Relaxed surfaces of Zr5Ge3O16 (C2)

Miller indices refer to the conventional cell with roughly a = 7.0 Å, b = 10.6 Å, c = 7.0 Å, beta = 90.3°. A slab's termination, or an adsorbate's site, needn't be the most stable one. Unless it was free, the lattice is the bulk crystal's, which may come from another functional.

A (010) slab (6 Ge, 32 O and 10 Zr atoms), relaxed in r2SCAN with the first 16 atoms held:
48
Lattice="6.9899 0 0 -0.0106 7.0152 0 0 0 24.802" pbc="T T F"
Zr -0.005 3.508 11.017
Ge 3.49 3.508 11.036
Zr 0 0 11.069
Zr 3.495 0 11.121
O 1.948 3.182 11.904
O 5.031 3.833 11.904
O 1.689 0.401 12.024
O 5.291 6.615 12.024
O 3.747 1.471 12.848
O 6.767 1.919 12.778
O 0.213 5.096 12.778
O 3.232 5.545 12.848
Ge 5.267 1.715 13.715
Zr 1.793 1.806 13.695
Zr 5.186 5.209 13.695
Ge 1.713 5.3 13.715
O 0.086 1.601 7.546
O 6.893 5.414 7.546
O 3.354 1.756 7.565
O 3.625 5.259 7.565
Ge 1.718 1.705 8.264
Ge 5.261 5.31 8.264
Zr 5.227 1.788 8.492
Zr 1.752 5.228 8.492
O 1.552 3.258 9.127
O 5.427 3.757 9.127
O 1.844 0.216 9.297
O 5.135 6.799 9.297
O 6.568 1.736 10.177
O 3.827 1.942 10.247
O 3.152 5.074 10.247
O 0.411 5.279 10.177
O 4.963 3.27 14.491
O 2.016 3.745 14.491
O 5.441 0.192 14.617
O 1.539 6.824 14.617
O 3.139 1.689 15.476
O 0.245 1.961 15.526
O 6.734 5.054 15.526
O 3.84 5.326 15.476
Zr 3.49 3.508 16.242
Zr 0 0 16.313
Ge -0.005 3.508 16.433
Zr 3.495 0 16.452
O 5.358 3.351 17.166
O 1.621 3.664 17.166
O 5.27 0.109 17.342
O 1.709 6.906 17.342

A (010) slab (6 Ge, 32 O and 10 Zr atoms), relaxed in r2SCAN with the first 16 atoms held:
48
Lattice="6.9899 0 0 -0.0106 7.0152 0 0 0 24.801" pbc="T T F"
Ge 5.267 1.715 11.081
Zr 1.793 1.806 11.06
Zr 5.186 5.209 11.06
Ge 1.713 5.3 11.081
O 4.989 3.248 11.902
O 1.99 3.767 11.902
O 5.436 0.208 12.023
O 1.543 6.807 12.023
O 3.091 1.712 12.778
O 0.308 1.964 12.831
O 6.671 5.052 12.831
O 3.888 5.303 12.778
Zr 3.495 0 13.714
Ge -0.005 3.508 13.68
Zr 3.49 3.508 13.661
Zr 0 0 13.765
O 6.879 1.789 7.435
O 0.1 5.226 7.435
O 3.656 1.878 7.604
O 3.324 5.137 7.604
Zr 0 0 8.318
Ge 3.49 3.508 8.315
Zr 3.495 0 8.544
Zr -0.005 3.508 8.452
O 1.945 3.239 9.226
O 5.035 3.776 9.226
O 1.672 0.355 9.309
O 5.308 6.66 9.309
O 6.779 1.915 10.174
O 0.201 5.1 10.174
O 3.721 1.438 10.267
O 3.258 5.578 10.267
O 5.431 3.17 14.512
O 1.549 3.845 14.512
O 5.217 0.426 14.607
O 1.763 6.59 14.607
O 3.279 1.855 15.486
O 3.7 5.16 15.486
O 0.251 1.549 15.631
O 6.728 5.467 15.631
Zr 5.281 1.776 16.279
Zr 1.699 5.24 16.279
Ge 1.791 1.716 16.515
Ge 5.188 5.299 16.515
O 1.892 0.081 17.228
O 1.726 3.36 17.201
O 5.253 3.655 17.201
O 5.087 6.934 17.228

A (021) slab (9 Ge, 48 O and 15 Zr atoms), relaxed in r2SCAN with the first 32 atoms held:
72
Lattice="6.9899 0 0 3.4844 8.7792 0 0 0 28.3195" pbc="T T F"
O 7.242 3.276 11.718
O 6.671 7.737 11.745
O 3.272 3.676 11.932
O 3.888 7.97 11.854
O 5.443 5.211 11.992
O 5.049 0.847 12.154
O 1.941 1.179 12.404
O 8.526 5.731 12.384
Ge 1.772 2.95 12.558
Zr 5.288 3.035 12.596
Zr 3.484 8.776 13.63
Zr 6.979 8.745 13.672
O 3.708 6.215 13.842
O 6.586 1.927 13.912
O 3.803 2.096 14.106
O 1.494 3.681 14.136
O 6.727 6.531 14.167
O 8.786 7.882 14.152
O 5.485 4.096 14.448
Zr 8.681 5.754 14.642
O 5.173 8.522 14.634
Ge 5.208 5.815 14.713
Ge 3.49 2.82 15.712
Zr 6.985 2.831 15.697
O 3.747 0.102 15.936
O 3.176 4.564 15.963
O 6.767 0.502 16.15
O 7.383 4.797 16.072
O 1.948 2.038 16.21
O 5.038 6.453 16.372
O 5.031 2.558 16.602
O 8.921 6.785 16.622
O 3.428 6.272 7.504
O 6.656 6.451 7.622
O 8.281 3.967 8.054
Ge 5.044 5.976 8.185
O 5.13 4.154 8.325
Zr 8.541 5.907 8.364
Zr 3.56 3.134 9.422
Zr 7.028 3.216 9.527
O 3.74 0.741 9.641
O 4.906 6.961 9.73
O 6.748 0.911 9.784
O 2.974 4.981 9.794
O 1.802 2.196 9.866
O 7.219 5.252 9.986
O 8.931 7.273 10.139
Ge 5.235 0.223 10.444
Zr 1.743 0.152 10.457
O 5.175 2.866 10.483
Zr 3.464 6.021 11.432
Ge 6.974 6.007 11.553
Zr 5.324 8.535 16.831
Ge 8.756 8.552 16.76
Zr 6.944 5.544 17.893
Zr 3.336 5.58 17.914
O 7.146 3.156 17.978
O 6.711 7.469 18.233
O 5.1 0.568 18.314
O 3.9 7.629 18.444
O 2.316 0.884 18.476
O 3.028 3.401 18.558
O 5.163 4.786 18.67
Ge 1.555 2.415 18.794
Zr 5.089 2.62 18.828
O 8.614 5.499 18.919
O 7.292 1.639 19.914
Zr 7.313 8.655 19.938
Ge 3.841 8.55 20.04
O 4.197 1.785 20.343
O 9.231 8.133 20.641
O 5.429 8.251 20.755

A (110) slab (6 Ge, 32 O and 10 Zr atoms), relaxed in r2SCAN with the first 21 atoms held:
48
Lattice="6.3306 0 0 -0.0058 7.0152 0 0 0 26.1041" pbc="T T F"
O 4.956 5.056 10.835
O 5.302 1.967 11.354
Zr 4.353 0.004 11.61
Zr 1.268 1.809 11.614
Ge 4.422 3.511 11.563
Ge 1.207 5.304 11.563
O 0.328 6.811 11.943
O 0.675 3.77 12.246
O 2.768 5.547 12.351
O 3.053 1.473 12.776
O 4.549 3.835 13.328
O 0.552 1.713 13.645
O 4.592 6.616 13.614
O 0.992 5.304 14.314
Zr 3.141 5.209 14.447
Zr 6.326 0 14.496
Ge 3.169 1.715 14.521
Zr 0.036 3.508 14.467
O 2.33 3.247 14.746
O 2.477 0.207 15.181
O 4.777 1.918 15.255
O 0.849 4.257 7.62
O 2.812 1.66 7.755
O 0.373 0.123 7.906
O 3.549 5.258 8.148
O 4.911 3.046 8.577
Zr 2.457 3.459 8.584
Zr 5.694 5.12 8.647
Zr 2.41 6.973 8.612
Ge 5.78 1.5 8.766
O 4.801 0.169 9.417
O 0.894 2.149 9.564
O 1.214 5.223 9.81
O 2.569 0.412 10.549
O 2.885 3.218 10.717
O 5.028 5.109 15.65
O 0.16 0.442 16.383
O 0.396 3.103 16.491
O 2.566 5.035 16.648
Ge 2.062 3.412 16.876
O 2.815 1.951 17.361
Zr 5.23 1.738 17.548
Ge 5.091 5.272 17.489
Zr 1.691 0.001 17.603
O 4.161 6.795 17.855
O 4.626 3.678 18.06
O 0.413 5.508 18.085
O 0.456 1.244 18.66
